Relaxed structures from a DFT study of an O vacancy near the interface of Al2O3 on As-terminated In0.5Ga0.5As(001)

They can include metastable forms and reference structures, such as a clean host or a free molecule. Learned potentials proposed many of the starting structures, and made any amorphous part.

A reaction's end (Al58As56Ga24H6In24O80, charge +2), relaxed in r2SCAN:
248
Lattice="11.849 0 0 0 11.7451 0 -0.5169 -0.4714 31.2563" pbc="T T T"
As 0.902 0.686 0.19
As 7.98 2.069 0.249
As 4.13 4.679 0.199
As 8.116 7.736 0.235
As 10.621 4.769 0.396
H 5.242 5.692 0.432
As 0.644 6.445 0.538
As 3.445 9.294 0.603
As 9.606 9.68 0.64
In 11.784 2.693 1.561
In 5.763 8.693 1.56
Ga 2.62 11.406 1.583
In 5.707 2.878 1.688
Ga 8.982 5.886 1.841
Ga 8.521 11.717 1.755
Ga 2.613 5.653 1.917
In 11.667 8.56 1.913
As 4.082 1.235 2.998
As 10.08 1.332 3.125
As 7.369 4.363 3.106
As 4.172 7.139 3.182
As 7.249 10.121 3.205
As 1.403 4.045 3.296
As 1.385 10.08 3.306
As 10.104 7.218 3.513
Ga 8.672 2.773 4.576
In 5.636 11.6 4.632
Ga 2.831 2.649 4.673
In 5.695 5.654 4.69
Ga 2.793 8.577 4.676
In 11.573 11.551 4.678
In 11.7 5.576 4.768
Ga 8.629 8.681 4.772
As 1.413 1.217 6.134
As 7.309 1.29 6.074
As 4.117 10.08 6.143
As 4.155 4.127 6.161
As 10.01 4.16 6.159
As 1.439 7.111 6.162
As 7.271 7.149 6.169
As 10.025 10.103 6.207
In 5.749 2.688 7.641
In 11.659 2.7 7.588
Ga 2.776 5.619 7.591
Ga 8.658 5.669 7.601
In 5.699 8.62 7.641
In 11.652 8.575 7.613
Ga 2.748 11.501 7.624
Ga 8.651 11.58 7.594
As 4.133 1.212 9.101
As 10.049 1.248 9.063
As 1.396 4.178 9.066
As 7.32 4.196 9.101
As 4.115 7.088 9.066
As 10.033 7.114 9.087
As 1.4 10.034 9.106
As 7.318 10.097 9.083
Ga 2.759 2.703 10.514
Ga 8.709 2.718 10.515
In 11.614 5.609 10.537
Ga 2.756 8.52 10.54
Ga 8.675 8.616 10.534
In 11.641 11.527 10.533
In 5.681 5.636 10.559
In 5.731 11.508 10.6
As 1.379 1.279 11.996
As 7.359 1.287 12.021
As 4.106 4.132 12.047
As 10.066 4.104 12.049
As 1.367 7.054 12.012
As 7.282 7.131 11.991
As 4.157 9.951 12.011
As 10.063 10.069 12.022
Ga 2.772 11.49 13.32
Ga 8.643 5.619 13.361
Ga 8.744 -0.152 13.467
In 5.763 2.714 13.517
Ga 2.67 5.545 13.482
In -0.189 8.571 13.461
In -0.17 2.689 13.591
In 5.732 8.525 13.586
As 4.15 1.122 14.821
As 9.966 7.055 14.815
As 1.406 10.137 14.835
As 7.407 10.132 14.91
As 7.287 4.311 15.011
As 3.992 6.994 14.958
As 10.13 1.206 15.127
As 1.405 4.109 15.164
Ga 8.616 2.751 16.336
Ga 2.823 8.739 16.285
Ga 8.81 8.652 16.299
Ga 2.764 2.342 16.443
In 11.551 5.732 16.387
In 5.615 11.37 16.383
In 5.479 5.533 16.55
In -0.108 11.393 16.638
As 6.597 7.769 17.541
As 0.717 7.89 17.529
H 8.433 0.225 17.805
As 2.1 0.43 17.838
As 7.304 1.242 17.768
As 4.516 3.397 17.854
As 4.622 9.454 17.91
As 10.59 9.348 17.967
As 9.923 4.549 18.142
H 1.023 7.545 18.973
Al 2.907 4.057 19.4
O 1.353 4.846 19.716
Al 8.646 5.855 19.695
O -0.004 2.208 19.814
Al -0.238 3.974 19.847
H 6.798 5.577 19.767
O 9.765 -0.185 19.924
Al 6.888 8.151 19.872
Al 1.505 1.218 20.021
Al 7.49 1.827 20.138
O 6.983 9.86 20.121
O 4.607 0.526 20.293
O 9.109 2.474 20.423
O 8.595 7.504 20.406
Al 10.494 1.247 20.466
O 2.684 2.596 20.542
O 3.774 5.288 20.483
Al 4.492 2.18 20.584
Al 8.407 10.823 20.615
O 6.188 2.925 20.699
Al 5.699 11.036 20.684
Al 5.424 5.774 20.814
Al 2.107 5.987 21.007
O 5.56 7.544 21.007
O 7.213 0.317 21.059
H 7.805 4.413 21.136
O 0.864 0.095 21.21
O 8.564 4.957 21.414
O 2.669 7.661 21.37
O 11.075 4.114 21.57
O 0.391 6.561 21.581
Al 9.828 8.239 21.61
O 11.47 8.999 21.861
O 9.036 9.813 21.941
Al 4.209 8.408 21.953
O 4.81 10.127 21.994
Al 9.506 3.115 22.104
O 10.483 1.47 22.23
O 6.226 5.176 22.313
Al 1.101 8.027 22.345
Al 0.558 10.563 22.302
O 4.386 2.811 22.375
Al 6.159 3.327 22.485
O 1.978 4.895 22.465
Al 0.172 5.163 22.634
O 7.852 2.628 22.711
Al 2.742 3.36 22.81
Al 7.817 5.974 22.892
O 9.281 7.12 22.93
O 1.877 9.6 22.967
O 1.286 2.57 23.388
Al 9.637 10.512 23.43
Al 11.442 2.137 23.502
O 4.126 7.827 23.649
Al 4.814 11.069 23.583
O 5.916 0.842 23.697
O 11.3 10.96 23.723
O 10.154 3.315 23.829
O 8.48 -0.07 24.023
Al 7.546 1.442 23.991
O 1.279 7.47 24.035
O 3.567 0.606 24.117
O 7.052 7.199 24.13
O 6.056 3.245 24.29
O -0.344 5.379 24.325
O 8.235 5.006 24.373
O 6.126 10.098 24.408
Al 4.665 2.007 24.486
Al 2.571 8.719 24.521
O 3.286 3.387 24.634
Al 8.789 7.594 24.626
O 9.029 9.332 24.656
Al 5.368 7.257 24.759
O 3.767 10.058 24.813
Al 9.95 4.646 25.045
O -0.021 1.537 25.107
Al 6.657 4.645 25.144
Al 7.689 10.433 25.062
Al 1.582 2.487 25.269
O 5.137 5.56 25.265
Al 0.878 6.271 25.285
Al -0.143 -0.168 25.366
Al 3.02 -0.224 25.663
O 7.941 1.714 25.764
Al 3.622 4.699 25.846
O 1.337 10.795 25.827
O 2.51 5.996 25.911
O 9.643 6.764 25.893
Al 5.281 9.889 26.018
O 2.497 1.363 26.297
O 4.992 1.991 26.279
O 1.034 3.763 26.285
O 5.303 8.132 26.294
O 2.26 8.517 26.284
O 10.293 0.087 26.435
O 9.839 3.608 26.501
Al 9.582 1.786 26.577
O 7.08 10.231 26.66
Al 6.609 2.338 26.786
O 6.829 4.108 26.773
O 0.323 6.815 26.867
O 4.394 11.156 26.884
Al 10.572 7.561 27.249
O 11.13 9.278 27.195
Al 1.132 9.599 27.288
O 3.559 3.903 27.463
Al 2.155 7.043 27.479
Al 3.537 2.078 27.575
Al 10.637 10.86 27.942
Al 1.125 3.696 28.016
Al 5.209 7.65 28.037
O 3.844 6.561 28.242
O 8.526 8.431 28.254
Al 7.731 9.987 28.301
O 0.492 11.169 28.288
O 6.943 2.016 28.44
O 9.426 1.958 28.354
Al 9.715 3.746 28.37
Al 6.769 4.891 28.363
O 6.606 6.63 28.391
O 1.89 2.165 28.632
O 1.773 8.503 28.623
O -0.462 4.116 28.733
O 1.696 5.352 28.7
O 9.077 11.109 28.709
Al 4.774 11.241 28.662
O 8.471 4.955 28.785
O 10.39 6.75 28.833
O 4.707 9.194 28.755
O 4.501 1.361 28.912
Al 3.639 4.931 29.001
O 6.577 11.152 29.037
Al 8.484 6.868 29.116
Al 8.04 0.802 29.221
O 5.46 4.122 29.235
O 2.993 11.074 29.195
Al 1.56 0.478 29.343
Al -0.051 5.743 29.403
Al 3.058 9.308 29.573
Al 5.715 2.377 29.728
H 9.551 9.415 30.477

A reaction's end (Al58As56Ga24H6In24O80, charge +2), relaxed in r2SCAN:
248
Lattice="11.849 0 0 0 11.7451 0 -0.5169 -0.4714 31.2563" pbc="T T T"
As 7.948 2.072 0.214
As 4.111 4.69 0.16
As 0.587 6.505 0.217
As 8.281 7.779 0.195
As 0.931 0.71 0.269
As 10.616 4.795 0.294
H 5.198 5.731 0.376
As 9.708 9.775 0.606
As 3.737 9.512 0.917
In 6.191 8.852 1.431
In 11.82 2.806 1.548
In 5.683 2.951 1.598
Ga 8.576 0.069 1.727
Ga 2.453 5.751 1.656
Ga 9.079 5.923 1.825
In 11.736 8.548 1.791
Ga 2.549 11.6 1.841
As 3.864 7.607 2.62
As 7.373 4.449 2.993
As 4.134 1.37 3.051
As 10.076 1.491 3.089
As 1.425 4.216 3.24
As 1.247 10.173 3.326
As 7.359 10.271 3.254
As 10.164 7.308 3.47
Ga 2.845 2.823 4.635
Ga 8.666 2.896 4.579
Ga 2.721 8.743 4.633
In 5.663 -0.048 4.664
In 11.523 0.009 4.701
In 5.909 5.746 4.708
In 11.717 5.678 4.775
Ga 8.745 8.813 4.76
As 1.438 1.38 6.093
As 7.318 1.419 6.067
As 10.012 4.272 6.146
As 4.163 4.356 6.066
As 1.461 7.232 6.13
As 4.108 10.174 6.103
As 7.324 7.35 6.157
As 10.061 10.244 6.226
Ga 2.755 -0.109 7.599
Ga 8.655 -0.041 7.619
In 11.666 2.816 7.606
In 5.754 2.866 7.604
Ga 2.79 5.781 7.605
Ga 8.677 5.784 7.614
In 11.692 8.705 7.625
In 5.688 8.759 7.662
As 4.141 1.366 9.042
As 1.411 4.315 9.042
As 10.056 1.363 9.065
As 7.318 4.334 9.088
As 4.134 7.21 9.075
As 10.046 7.247 9.063
As 1.42 10.179 9.09
As 7.318 10.225 9.081
Ga 2.768 2.83 10.515
Ga 8.704 2.837 10.523
In 11.611 5.729 10.544
Ga 2.76 8.652 10.546
In 5.732 -0.081 10.596
In 11.64 -0.115 10.56
In 5.687 5.753 10.601
Ga 8.678 8.732 10.556
As 1.383 1.401 11.973
As 7.356 1.418 12.021
As 10.058 4.224 12.031
As 1.357 7.189 11.99
As 7.301 7.24 12.002
As 4.173 10.077 11.975
As 10.064 10.169 12.036
As 4.117 4.233 12.053
Ga 2.775 -0.151 13.301
Ga 8.635 5.707 13.413
Ga 8.737 -0.034 13.492
Ga 2.654 5.663 13.469
In -0.208 8.651 13.513
In -0.191 2.79 13.585
In 5.778 2.829 13.583
In 5.737 8.65 13.592
As 4.117 1.227 14.801
As 1.412 10.246 14.808
As 3.99 7.108 14.907
As 9.959 7.125 14.868
As 7.393 10.251 14.909
As 10.125 1.318 15.126
As 1.356 4.245 15.119
As 7.319 4.393 15.069
Ga 8.759 8.737 16.327
Ga 2.823 8.838 16.264
In 5.589 -0.242 16.395
Ga 2.699 2.487 16.392
Ga 8.742 2.909 16.489
In 5.453 5.662 16.548
In 11.497 5.761 16.494
In -0.116 11.482 16.622
As 6.558 7.876 17.548
As 0.734 7.952 17.493
H 8.414 0.253 17.718
As 4.463 3.474 17.727
As 2.091 0.552 17.792
As 7.327 1.307 17.759
As 10.615 9.433 17.93
As 4.627 9.541 17.872
As 9.962 4.531 18.263
H 7.237 3.856 18.358
H 6.917 4.358 18.824
H 1.077 7.675 18.943
Al 2.998 3.99 19.457
O 9.61 -0.222 19.734
O 1.399 4.693 19.791
Al -0.181 3.786 19.889
Al 6.9 7.941 19.946
O -0.005 1.992 19.982
Al 8.394 5.709 19.974
Al 1.56 1.07 20.089
Al 7.463 1.755 20.19
O 6.922 9.69 20.153
O 4.507 0.36 20.313
O 8.678 7.49 20.42
Al 10.4 1.073 20.494
O 9.128 2.35 20.523
Al 8.335 10.706 20.515
O 3.845 5.183 20.564
Al 4.488 1.976 20.75
O 2.735 2.516 20.668
O 6.087 2.797 20.707
Al 5.629 10.866 20.666
Al 5.57 5.734 20.803
O 7.134 0.197 20.995
Al 2.147 5.848 21.084
O 5.484 7.513 21.09
O 1.144 -0.111 21.292
O 2.628 7.526 21.454
O 11.136 3.883 21.623
O 8.694 4.955 21.591
Al 9.83 8.235 21.647
O 0.394 6.382 21.667
O -0.314 8.885 21.845
O 9.117 9.866 21.865
Al 9.326 3.34 22.019
Al 4.15 8.298 22.028
O 4.738 10.024 22.026
O 10.494 0.731 22.273
O 6.219 5.131 22.435
Al 1.06 7.849 22.441
Al 0.657 10.394 22.361
O 4.412 2.624 22.507
Al 6.165 3.329 22.463
O 2.011 4.763 22.539
O 7.785 2.558 22.649
Al 2.71 3.178 22.721
Al 0.205 4.973 22.683
Al 7.902 5.894 22.919
O 9.278 7.147 22.972
O 1.921 9.394 23.073
Al 9.748 10.858 23.185
Al 11.41 1.838 23.329
O 1.235 2.418 23.302
Al 4.786 10.949 23.591
O 5.892 0.708 23.744
O 10.093 2.987 23.686
O 4.091 7.709 23.746
O 11.408 10.705 23.811
O 8.471 -0.004 23.99
Al 7.477 1.454 23.989
O 3.527 0.469 24.139
O 1.17 7.331 24.18
O 6.099 3.12 24.324
O 7.091 7.056 24.252
Al 4.633 1.901 24.421
O 8.3 4.849 24.394
O -0.397 5.147 24.381
O 6.12 9.97 24.38
O 9.062 9.419 24.536
O 3.222 3.244 24.625
Al 8.826 7.699 24.603
Al 2.563 8.557 24.599
Al 5.393 7.171 24.798
Al 9.941 4.278 24.909
O 3.767 9.934 24.89
Al 7.712 10.423 24.93
O -0.018 1.354 24.995
Al 6.654 4.607 25.095
Al 1.541 2.337 25.206
O 5.09 5.467 25.281
Al -0.114 -0.332 25.385
Al 0.739 6.119 25.419
Al 3.012 -0.348 25.697
O 7.931 1.632 25.783
Al 3.569 4.58 25.791
O 9.662 6.956 25.906
O 2.418 5.851 25.973
Al 5.321 9.824 26.006
O 1.352 10.667 25.961
O 2.455 1.239 26.308
O 4.963 1.845 26.251
O 1.002 3.582 26.285
O 5.339 8.07 26.354
O 2.242 8.372 26.386
O 10.379 0.025 26.517
O 9.854 3.433 26.456
Al 9.555 1.643 26.583
O 7.12 10.257 26.584
Al 6.572 2.272 26.719
O 6.798 4.044 26.741
O 4.362 10.99 26.981
O 0.264 6.638 27.137
Al 10.362 7.675 27.323
O 11.18 9.25 27.331
O 3.583 3.774 27.417
Al 1.168 9.492 27.397
Al 3.549 1.956 27.515
Al 2.218 6.913 27.512
Al 1.127 3.541 28.01
Al 10.714 10.85 28.027
Al 5.228 7.562 28.066
O 8.55 8.388 28.17
Al 7.77 9.964 28.202
Al 9.709 3.666 28.308
Al 6.759 4.788 28.329
O 3.885 6.447 28.253
O 6.916 1.921 28.383
O 9.409 1.882 28.374
O 6.628 6.545 28.433
O 0.572 11.073 28.445
O -0.474 4.087 28.637
O 1.916 2.052 28.676
O 8.455 4.85 28.75
O 1.77 5.184 28.665
O 1.824 8.367 28.75
Al 4.784 11.119 28.725
O 9.103 11.059 28.728
O 10.257 6.714 28.825
O 4.474 1.244 28.91
Al 3.644 4.792 28.937
Al -0.029 5.813 28.935
O 4.725 9.029 28.928
Al 8.433 6.792 29.039
O 6.597 11.046 29.038
Al 8.042 0.753 29.185
O 5.453 4.023 29.219
Al 1.648 0.395 29.439
O 3.066 10.921 29.454
Al 5.705 2.277 29.655
Al 3.096 9.135 29.704
H 9.601 9.5 30.429
